Relaxed structures from a DFT study of gaseous Zn(NHtBu)2; name: bis(tert-butylamido)zinc

They can include metastable forms and fragments. An ion may have rearranged or come apart. Learned potentials proposed many of the starting structures.

The neutral form of Zn(NHtBu)2 (8 C, 20 H, 2 N and 1 Zn atoms, singlet), relaxed in ωB97X-D3(BJ):
31
pbc="F F F"
Zn 0.542 0.034 0.769
C -1.237 2.087 -0.537
C -1.378 2.188 0.985
C -0.706 3.482 1.476
C -2.868 2.211 1.36
N -0.747 1.009 1.58
H -0.172 2.082 -0.834
H -1.706 1.16 -0.907
H -1.714 2.94 -1.044
H -1.182 4.38 1.048
H 0.361 3.486 1.199
H -0.769 3.554 2.574
H -3.381 3.088 0.932
H -3.366 1.298 0.999
H -2.988 2.253 2.455
H -0.865 0.984 2.583
C 1.774 -3.415 0.031
C 1.48 -2.181 -0.84
C -0.005 -2.167 -1.218
C 2.332 -2.242 -2.118
N 1.779 -0.945 -0.117
H 1.569 -4.356 -0.508
H 1.157 -3.393 0.943
H 2.832 -3.423 0.339
H -0.286 -3.069 -1.784
H -0.64 -2.137 -0.314
H -0.236 -1.285 -1.837
H 2.118 -1.373 -2.759
H 2.138 -3.163 -2.692
H 3.405 -2.222 -1.865
H 2.761 -0.863 0.102

The cation of Zn(NHtBu)2 (8 C, 20 H, 2 N and 1 Zn atoms, charge +1, doublet), relaxed in ωB97X-D3(BJ):
31
pbc="F F F"
Zn -0.613 -0.797 0.55
C -0.221 2.253 0.29
C -1.463 2.011 1.144
C -1.321 2.634 2.55
C -2.74 2.544 0.454
N -1.646 0.581 1.318
H 0.682 1.855 0.781
H -0.329 1.795 -0.708
H -0.062 3.329 0.137
H -1.206 3.722 2.44
H -0.435 2.241 3.071
H -2.214 2.445 3.165
H -2.637 3.632 0.329
H -2.876 2.09 -0.539
H -3.637 2.352 1.063
H -2.442 0.373 1.923
C 2.616 -2.747 -0.39
C 1.354 -2.161 -1.037
C 0.982 -2.958 -2.296
C 1.578 -0.691 -1.392
N 0.24 -2.218 -0.079
H 3.463 -2.729 -1.093
H 2.448 -3.794 -0.093
H 2.895 -2.176 0.509
H 1.804 -2.941 -3.028
H 0.78 -4.011 -2.042
H 0.081 -2.541 -2.77
H 0.674 -0.261 -1.862
H 2.403 -0.566 -2.108
H 1.844 -0.108 -0.491
H -0.001 -3.158 0.204

The anion of Zn(NHtBu)2 (8 C, 20 H, 2 N and 1 Zn atoms, charge -1, doublet), relaxed in ωB97X-D3(BJ):
31
pbc="F F F"
Zn -0.915 1.123 0.258
C 3.056 0.898 -1.489
C 1.775 1.643 -1.062
C 2.178 2.866 -0.209
C 1.045 2.133 -2.319
N 0.894 0.733 -0.345
H 3.742 1.549 -2.062
H 2.792 0.027 -2.11
H 3.6 0.53 -0.601
H 2.695 2.535 0.708
H 2.849 3.558 -0.753
H 1.273 3.416 0.096
H 0.115 2.652 -2.034
H 0.77 1.274 -2.952
H 1.671 2.827 -2.909
H 1.424 0.283 0.397
C -2.493 -2.039 -0.17
C -1.884 -1.584 1.176
C -0.42 -2.045 1.23
C -2.664 -2.259 2.321
N -1.922 -0.137 1.337
H -1.933 -1.583 -1.002
H -3.541 -1.701 -0.245
H -2.473 -3.139 -0.294
H 0.151 -1.591 0.404
H -0.34 -3.144 1.15
H 0.036 -1.724 2.181
H -2.644 -3.362 2.244
H -3.72 -1.937 2.308
H -2.233 -1.963 3.291
H -2.884 0.162 1.456
